Relaxed point defects in Ti4O3N (Pm-3m)

Each is one defect in a periodic cell, named by the atoms that it adds and removes. Nearby atoms may have rearranged, and its site needn't be the most stable one. Unless it was free, the lattice is the bulk crystal's, which may come from another functional.

One O vacancy (N9O26Ti36, net moment 0.6 μB), relaxed in r2SCAN:
71
Lattice="0 -4.2623 -8.5246 -8.5246 0 4.2623 -4.2623 8.5246 0" pbc="T T T"
Ti -4.222 -2.168 -6.43
N -2.075 -2.154 -6.401
O -4.262 0 -6.393
N -6.45 2.154 -6.386
Ti -4.302 2.168 -6.356
Ti -6.393 4.262 -6.393
O -4.257 4.305 -6.393
Ti -2.21 -0.064 -6.305
Ti -6.414 -2.22 -4.275
O -4.309 -2.248 -4.301
Ti -2.224 -2.011 -4.273
Ti -4.081 -0.157 -4.253
Ti -8.525 0 -4.262
O -6.32 0.019 -4.282
O -4.173 1.957 -4.25
O -8.479 2.126 -4.291
Ti -6.285 2.23 -4.263
Ti -12.488 4.297 -4.285
O -6.611 4.344 -4.257
O -8.57 -2.126 -4.234
O -1.928 0.109 -4.217
Ti -10.635 2.22 -4.249
Ti -4.473 4.102 -4.247
Ti -8.823 4.228 -4.239
O -4.311 6.319 -4.23
Ti -4.255 -2.12 -2.174
O -8.638 0.057 -2.183
N -6.407 2.12 -2.157
Ti -8.548 2.172 -2.154
Ti -10.657 4.27 -2.224
Ti -6.34 4.253 -2.152
Ti -8.469 -2.059 -2.083
N -6.357 -2.113 -2.135
Ti -6.505 0 -2.07
O -4.332 0.005 -2.139
Ti -2.185 0.01 -2.111
N -10.69 2.102 -2.096
Ti -4.262 2.131 -2.131
N -2.117 2.143 -2.105
O -8.505 4.288 -2.061
O -4.192 4.257 -2.123
N -6.393 6.393 -2.131
Ti -4.27 6.382 -2.088
Ti -8.314 -0.027 -0.108
O -6.16 -0.051 0.039
O -1.914 -0.082 -0.005
Ti -4.051 0.16 -0.015
Ti -6.46 2.017 -0.036
Ti -2.24 2.032 0.001
O -8.525 2.131 0
Ti -10.589 2.245 0.036
O -4.352 2.305 -0.012
O -6.597 4.153 -0.045
O -2.205 4.243 0.02
O -10.889 4.313 -0.039
Ti -4.444 4.42 -0.009
Ti -6.3 6.273 0.011
Ti -10.656 6.393 0
O -8.476 6.468 -0.032
O -4.216 6.51 0.038
Ti -8.735 4.289 0.108
Ti -6.314 4.327 2.043
O -8.544 -0.026 2.061
N -6.36 2.16 2.096
Ti -10.544 4.263 2.07
Ti -8.58 6.321 2.083
N -10.692 6.375 2.135
O -8.529 8.482 2.131
Ti -6.392 -0.008 2.224
Ti -8.501 2.09 2.154
O -8.411 4.205 2.183

One N vacancy (N8O27Ti36, net moment 3.6 μB), relaxed in r2SCAN:
71
Lattice="0 -4.2623 -8.5246 -8.5246 0 4.2623 -4.2623 8.5246 0" pbc="T T T"
Ti -2.023 -0.049 -6.467
Ti -4.227 2.223 -6.453
N -2.163 -2.168 -6.382
O -4.184 0.06 -6.437
N -6.357 2.095 -6.43
Ti -4.311 -2.057 -6.285
Ti -6.334 -0.036 -6.301
Ti -6.489 4.23 -6.319
O -4.349 4.307 -6.232
Ti -4.451 -0.147 -4.371
Ti -8.361 4.099 -4.426
O -8.48 -2.293 -4.349
Ti -6.35 -2.062 -4.279
Ti -2.131 -2.131 -4.262
O -2.303 -0.043 -4.326
O -4.262 2.131 -4.262
Ti -6.468 2.227 -4.294
O -10.5 4.333 -4.289
O -4.235 -2.287 -4.192
O -6.555 0.086 -4.218
O -8.589 1.959 -4.219
Ti -10.73 2.24 -4.213
O -6.221 4.305 -4.198
Ti -4.074 4.41 -4.153
Ti -8.634 -0.188 -4.115
Ti -12.64 4.153 -4.074
O -4.176 -0.044 -2.293
O -8.595 4.235 -2.287
Ti -8.541 -2.088 -2.2
Ti -2.035 0.032 -2.206
N -6.405 2.163 -2.168
Ti -10.725 4.246 -2.174
Ti -4.213 6.32 -2.24
Ti -6.324 0.017 -2.088
Ti -4.298 2.039 -2.072
N -10.644 2.1 -2.094
Ti -8.525 2.131 -2.131
N -2.167 2.167 -2.095
O -4.341 4.202 -2.088
Ti -6.502 4.311 -2.057
Ti -8.508 6.35 -2.062
N -6.362 6.43 -2.143
O -8.454 0.027 -1.975
Ti -4.41 0.109 -0.188
O -8.551 -1.975 -0.07
Ti -8.416 4.451 -0.147
O -4.322 6.35 -0.078
O -6.549 -0.07 0.027
O -2.131 0 0
Ti -10.581 2.035 0.032
Ti -6.32 2.023 -0.049
Ti -2.039 2.19 0.036
O -8.461 2.303 -0.043
O -10.494 4.176 -0.044
Ti -4.262 4.262 0
Ti -10.699 6.324 0.017
Ti -6.485 6.334 -0.036
O -4.202 2.175 0.078
O -6.35 4.184 0.06
O -8.569 6.555 0.086
Ti -8.688 0.164 0.164
O -4.305 0.064 1.959
Ti -8.557 2.057 2.035
Ti -10.715 4.298 2.039
Ti -6.393 0 2.131
N -6.43 2.12 2.1
O -8.525 4.262 2.131
N -10.619 6.405 2.163
Ti -8.493 6.468 2.227
O -8.482 -0.064 2.303
O -10.699 4.341 4.202
